Relaxed surfaces of Sr2Pd2Si (C2/c)

Miller indices refer to the conventional cell with roughly a = 10.1 Å, b = 6.0 Å, c = 8.1 Å, beta = 101.4°. A slab's termination, or an adsorbate's site, needn't be the most stable one. Unless it was free, the lattice is the bulk crystal's, which may come from another functional.

A (111) slab (12 Pd, 6 Si and 12 Sr atoms), relaxed in r2SCAN+rVV10:
30
Lattice="5.7892 0 0 1.6245 9.8227 0 0 0 26.9968" pbc="T T F"
Sr 1.141 1.433 7.546
Sr 5.828 7.804 8.12
Pd 4.119 1.32 8.65
Si 3.023 3.414 9.094
Pd 1.515 5.299 9.453
Pd 4.313 5.435 9.474
Si 2.84 7.249 10.083
Pd 1.631 9.366 10.313
Sr 5.735 2.908 10.761
Sr 2.784 0.535 11.124
Sr 5.753 6.959 11.774
Sr 2.85 4.661 12.236
Pd 2.795 7.921 12.49
Si 5.695 0.214 12.783
Pd 4.261 2.121 13.504
Pd 1.259 2.226 13.493
Si 5.614 4.134 14.214
Pd 4.35 6.249 14.507
Sr 4.294 9.509 14.76
Sr 1.391 7.212 15.223
Sr 2.736 3.813 15.872
Sr 5.574 1.439 16.236
Pd 5.513 4.804 16.684
Si 4.305 6.921 16.914
Pd 2.832 8.736 17.522
Pd 5.629 8.871 17.544
Si 2.497 0.934 17.902
Pd 1.401 3.028 18.347
Sr 1.317 6.367 18.877
Sr 4.379 2.914 19.451

A (31-2) slab (20 Pd, 10 Si and 20 Sr atoms), relaxed in r2SCAN+rVV10:
50
Lattice="9.0295 0 0 1.0542 10.1153 0 0 0 26.9179" pbc="T T F"
Sr 2.883 4.858 7.237
Sr 7.522 1.251 8.17
Pd 9.176 6.338 8.16
Si 2.064 1.9 8.281
Sr 2.239 8.567 8.381
Pd 4.417 2.544 8.551
Sr 6.678 4.88 8.676
Pd 5.141 7.323 8.722
Si 7.608 8.057 8.869
Pd 0.59 3.634 9.041
Sr 5.203 10.108 10.004
Pd 1.006 1.084 10.256
Pd 6.125 2.42 10.837
Si 4.155 7.043 10.82
Sr 3.133 3.661 10.923
Sr 9.604 6.3 10.977
Si 8.541 2.894 11.053
Pd 6.64 7.524 11.078
Sr 8.605 9.83 11.643
Pd 2.573 8.709 11.668
Sr 6.134 5.017 12.571
Pd 3.083 6.197 12.845
Si 5.177 1.876 13.123
Sr 1.608 1.249 13.309
Pd 7.639 2.442 13.26
Sr 5.081 8.564 13.609
Pd 8.08 7.371 13.658
Si 1.512 7.938 13.795
Pd 3.606 3.616 14.073
Sr 0.555 4.796 14.347
Pd 4.116 1.104 15.25
Sr 8.168 10.099 15.275
Pd 9.078 2.29 15.84
Sr 6.114 3.513 15.94
Si 7.177 6.919 15.864
Sr 3.556 6.153 15.995
Si 2.534 2.77 16.098
Pd 9.593 7.394 16.081
Pd 5.683 8.729 16.662
Sr 2.541 9.821 16.914
Pd 6.099 6.179 17.876
Si 8.11 1.757 18.049
Pd 1.548 2.49 18.196
Sr 9.04 4.933 18.242
Pd 2.272 7.269 18.367
Sr 4.45 1.246 18.537
Si 4.625 7.913 18.637
Sr 8.196 8.563 18.748
Pd 6.543 3.475 18.758
Sr 3.806 4.956 19.681

A (101) slab (16 Pd, 8 Si and 16 Sr atoms), relaxed in r2SCAN+rVV10:
40
Lattice="5.9126 0 0 0 13.9844 0 0 0 25.1919" pbc="T T F"
Sr 0.554 3.341 7.886
Sr 2.403 10.333 7.886
Pd 5.097 6.16 8.084
Pd 3.772 13.152 8.084
Si 3.51 1.494 8.59
Si 5.359 8.487 8.59
Sr 2.211 6.653 8.681
Sr 0.745 13.645 8.681
Pd 3.579 3.848 9.091
Pd 5.289 10.84 9.091
Pd 2.07 1.972 10.524
Pd 0.886 8.964 10.524
Sr 5.205 6.137 10.958
Sr 3.664 13.129 10.958
Si 2.347 4.355 11.181
Si 0.609 11.347 11.181
Sr 5.115 2.503 11.463
Sr 3.754 9.495 11.463
Pd 2.239 6.734 11.91
Pd 0.717 13.726 11.91
Pd 3.674 4.753 13.282
Pd 5.195 11.745 13.282
Sr 2.159 1.991 13.729
Sr 0.797 8.983 13.729
Si 5.304 0.139 14.011
Si 3.565 7.131 14.011
Sr 0.708 5.349 14.234
Sr 2.249 12.342 14.234
Pd 5.026 2.523 14.667
Pd 3.843 9.515 14.667
Pd 0.623 0.646 16.101
Pd 2.333 7.638 16.101
Sr 3.702 4.834 16.511
Sr 5.167 11.826 16.511
Si 0.554 3 16.602
Si 2.402 9.992 16.602
Pd 0.816 5.327 17.108
Pd 2.141 12.319 17.108
Sr 3.51 1.154 17.306
Sr 5.359 8.146 17.306

A (312) slab (20 Pd, 10 Si and 20 Sr atoms), relaxed in r2SCAN+rVV10:
50
Lattice="10.1701 0 0 -0.652 10.6492 0 0 0 25.4672" pbc="T T F"
Sr 8.559 9.95 7.644
Sr 5.016 5.199 8.073
Pd 1.216 1.13 8.253
Sr 1.142 4.312 8.639
Si 1.536 9.586 8.57
Pd 7.366 7.018 8.728
Pd 2.365 7.305 8.654
Sr 4.795 8.962 8.674
Pd 8.895 2.378 9.016
Si 8.048 4.679 8.97
Sr 3.794 1.539 9.802
Pd 6.434 3.207 10.025
Si 7.403 0.977 10.313
Sr -0.251 7.287 10.288
Pd 7.333 9.267 10.517
Si 3.033 6.651 10.824
Pd 2.455 9.149 10.805
Sr 0.496 0.363 10.951
Pd 3.881 4.377 11.059
Sr 6.517 6.171 11.441
Sr 9.151 3.549 11.873
Pd 1.485 5.275 12.157
Sr 4.944 9.343 12.538
Pd 8.155 0.477 12.65
Si 2.427 3.013 12.594
Pd 3.093 0.616 12.817
Sr 5.652 2.399 12.929
Si 8.169 8.729 12.873
Pd 9.111 6.467 13.31
Sr 1.446 8.194 13.594
Sr 4.079 5.571 14.026
Pd 6.715 7.365 14.408
Sr 0.582 0.73 14.516
Si 7.563 5.091 14.644
Pd 8.141 2.593 14.662
Pd 3.263 2.475 14.95
Si 3.845 0.116 15.154
Sr 0.677 4.455 15.179
Pd 4.162 8.536 15.442
Sr 6.802 10.204 15.665
Si 2.548 7.063 16.497
Pd 1.702 9.364 16.451
Pd 3.23 4.725 16.739
Sr 5.801 2.78 16.793
Pd 8.231 4.437 16.813
Sr 9.454 7.43 16.828
Si 9.061 2.156 16.897
Pd 9.38 10.613 17.214
Sr 5.58 6.544 17.394
Sr 2.037 1.792 17.824

A (021) slab (16 Pd, 8 Si and 16 Sr atoms), relaxed in r2SCAN+rVV10:
40
Lattice="9.0295 0 0 -3.699 9.2421 0 0 0 25.0716" pbc="T T F"
Sr 1.273 3.954 7.594
Pd -2.039 8.794 7.898
Sr 6.362 1.918 8.012
Pd 3.562 6.377 8.033
Sr 6.408 5.751 8.375
Sr 0.934 7.829 8.63
Si 4.637 8.508 8.562
Si 2.856 1.439 8.724
Pd 3.982 3.61 9.041
Pd 0.234 1.519 9.123
Pd -1.058 3.787 10.237
Pd 4.43 1.291 10.564
Si 5.582 3.485 10.901
Sr 3.545 6.285 10.892
Sr -1.96 8.559 10.908
Si -0.098 5.785 11.282
Sr 1.847 3.065 11.357
Sr 7.372 0.686 11.471
Pd 6.478 5.609 11.777
Pd 1.058 7.916 11.827
Pd 1.455 5.56 13.245
Pd 5.065 7.867 13.295
Sr -1.16 3.547 13.601
Sr 4.365 1.168 13.714
Si 2.612 7.691 13.789
Si 0.63 0.749 14.17
Sr 4.473 4.917 14.164
Sr -1.032 7.191 14.18
Pd 1.782 2.942 14.508
Pd 7.27 0.446 14.835
Pd 5.978 2.714 15.949
Pd 2.231 0.624 16.031
Si 3.356 2.794 16.347
Sr 1.579 5.647 16.442
Si 6.905 4.968 16.509
Sr 5.135 7.724 16.697
Pd -1.049 7.099 17.038
Sr -0.15 2.315 17.06
Pd 4.552 4.682 17.174
Sr 4.939 0.28 17.477

A (311) slab (20 Pd, 10 Si and 20 Sr atoms), relaxed in r2SCAN+rVV10:
50
Lattice="9.9561 0 0 -4.4558 9.142 0 0 0 26.8949" pbc="T T F"
Sr 2.692 7.623 7.535
Pd 8.076 3.151 7.953
Sr -3.029 8.91 8.015
Sr 5.356 4.775 8.187
Si 6.418 1.513 8.386
Pd 2.079 4.408 8.606
Pd 0.172 9.047 8.623
Sr -0.526 5.889 8.776
Si 0.286 2.738 8.913
Pd 8.666 0.706 9.065
Sr 3.591 2.252 10.187
Pd 4.618 7.263 10.151
Si 2.847 5.542 10.537
Pd -1.42 8.256 10.827
Sr 7.649 3.253 10.917
Pd 0.864 3.861 11.048
Sr 1.885 8.836 11.026
Si -3.235 6.672 11.22
Pd 5.052 4.833 11.491
Sr 0.425 0.785 11.602
Sr -0.018 6.22 12.695
Pd 5.361 2.168 12.863
Si 3.672 0.315 12.996
Pd -2.651 7.83 13.334
Sr 4.099 7.174 13.359
Sr 2.713 3.807 13.536
Pd -0.493 3.151 13.56
Si 7.596 1.523 13.899
Pd 1.45 8.812 14.031
Sr 6.83 4.76 14.2
Sr 0.887 1.053 15.293
Pd 1.76 6.148 15.403
Si 0.09 4.309 15.674
Pd 5.948 7.12 15.847
Sr 4.927 2.144 15.869
Sr -0.837 7.727 15.977
Pd 8.232 2.725 16.068
Si 3.965 5.439 16.358
Pd 2.194 3.718 16.744
Sr 3.221 8.728 16.707
Pd 2.602 1.132 17.83
Si -3.43 8.243 17.982
Sr 7.338 5.092 18.119
Pd 6.64 1.934 18.272
Pd 4.732 6.572 18.289
Si 4.85 0.326 18.509
Sr 1.456 6.206 18.708
Sr -0.115 2.07 18.88
Pd -1.264 7.83 18.942
Sr 4.12 3.358 19.36

A (023) slab (24 Pd, 12 Si and 24 Sr atoms), relaxed in r2SCAN+rVV10:
60
Lattice="9.9549 0 0 3.3551 11.8402 0 0 0 26.3575" pbc="T T F"
Sr 1.557 1.646 7.578
Sr 10.863 6.935 7.678
Pd 8.095 5.464 7.907
Pd 6.931 11.539 8.147
Sr 6.968 8.368 8.394
Si 4.625 1.819 8.597
Si 3.748 8.085 8.554
Sr 7.843 2.541 8.779
Pd 4.442 10.371 8.823
Pd 10.425 4.316 9.126
Sr 5.196 5.163 9.25
Sr 9.673 11 9.421
Pd 3.019 3.203 9.817
Pd 12.008 9.159 9.809
Si 8.691 5.831 10.089
Si 12.897 11.427 10.336
Pd 9.415 8.09 10.656
Sr 2.944 0.131 10.915
Pd 5.419 2.11 10.851
Sr 2.059 6.185 11.008
Pd 7.939 0.958 11.61
Sr 10.472 2.767 11.617
Pd 7.135 6.838 11.647
Sr 4.719 8.772 11.555
Si 3.764 3.497 12.119
Si 7.967 9.112 12.344
Sr 7.127 3.905 12.645
Pd 4.569 5.792 12.676
Sr 11.199 9.775 12.748
Pd 3.694 11.712 12.705
Sr 5.466 0.619 13.609
Pd 2.142 4.602 13.681
Sr 9.539 6.489 13.713
Pd 6.372 10.523 13.652
Si 8.698 1.282 14.014
Si 2.946 6.897 14.239
Pd 9.53 3.556 14.71
Sr 6.193 7.627 14.741
Pd 8.726 9.436 14.748
Sr 1.992 1.623 14.802
Sr 4.652 4.209 15.349
Sr 3.766 10.263 15.443
Pd 11.246 8.284 15.506
Pd 7.25 2.304 15.701
Si 7.123 10.807 16.021
Si 7.974 4.564 16.268
Pd 4.657 1.235 16.548
Pd 3.691 7.191 16.54
Sr 10.348 11.234 16.937
Sr 1.514 5.232 17.108
Pd 6.24 6.078 17.232
Pd 2.268 0.023 17.535
Sr 8.822 7.853 17.579
Si 2.962 2.309 17.803
Si 12.04 8.576 17.76
Sr 9.697 2.026 17.963
Pd 3.134 10.695 18.21
Pd 8.57 4.93 18.451
Sr 5.802 3.459 18.679
Sr 5.153 8.748 18.779

A (40-3) slab (24 Pd, 12 Si and 24 Sr atoms), relaxed in r2SCAN+rVV10:
60
Lattice="5.9126 0 0 -2.9563 19.5638 0 0 0 27.2377" pbc="T T F"
Sr 2.207 5.93 7.777
Sr 4.072 9.302 7.887
Si -0.639 17.685 8.339
Sr 0.779 12.344 8.748
Sr -2.164 14.904 8.827
Pd -0.716 6.203 8.897
Pd 0.964 8.603 8.89
Pd 0.738 15.81 8.892
Sr 2.259 18.501 9.283
Si 0.387 4.117 9.47
Pd 3.675 11.763 9.776
Sr 2.135 1.221 9.878
Pd 5.13 2.105 10.066
Si 2.257 9.857 10.36
Pd 3.534 7.771 10.67
Pd -0.845 17.5 10.667
Sr 3.598 4.527 11.044
Si 0.503 15.414 11.12
Sr 0.684 6.844 11.397
Pd -0.783 13.385 11.591
Sr -0.738 10.14 11.823
Pd 0.78 3.674 11.864
Sr 2.174 12.552 12.25
Si 5.373 1.63 12.315
Pd -2.219 19.125 12.584
Pd 2.231 9.296 12.713
Sr -2.318 15.875 12.728
Sr 0.755 18.27 13.113
Si 3.606 7.256 13.155
Pd 0.659 14.97 13.456
Pd 2.297 5.219 13.782
Sr 2.202 1.919 14.125
Si -0.649 12.933 14.083
Sr -0.638 4.314 14.51
Pd 0.726 10.894 14.524
Pd 5.175 1.065 14.653
Si -2.417 18.56 14.923
Sr 0.783 7.637 14.988
Sr 3.695 10.049 15.414
Pd 2.176 16.516 15.373
Pd 3.739 6.804 15.647
Sr 2.272 13.346 15.841
Si 2.454 4.775 16.118
Sr -0.641 15.662 16.193
Pd 3.801 2.69 16.571
Pd -0.578 12.418 16.568
Si 0.699 10.333 16.877
Pd -2.173 18.085 17.171
Sr 0.822 18.969 17.36
Pd -0.719 8.426 17.462
Si 2.569 16.073 17.768
Sr 0.698 1.688 17.955
Pd 2.218 4.38 18.346
Pd 1.992 11.586 18.348
Pd 3.672 13.986 18.341
Sr -0.792 5.285 18.41
Sr 2.177 7.846 18.489
Si 3.595 2.505 18.898
Sr -1.116 10.887 19.351
Sr 0.749 14.259 19.46
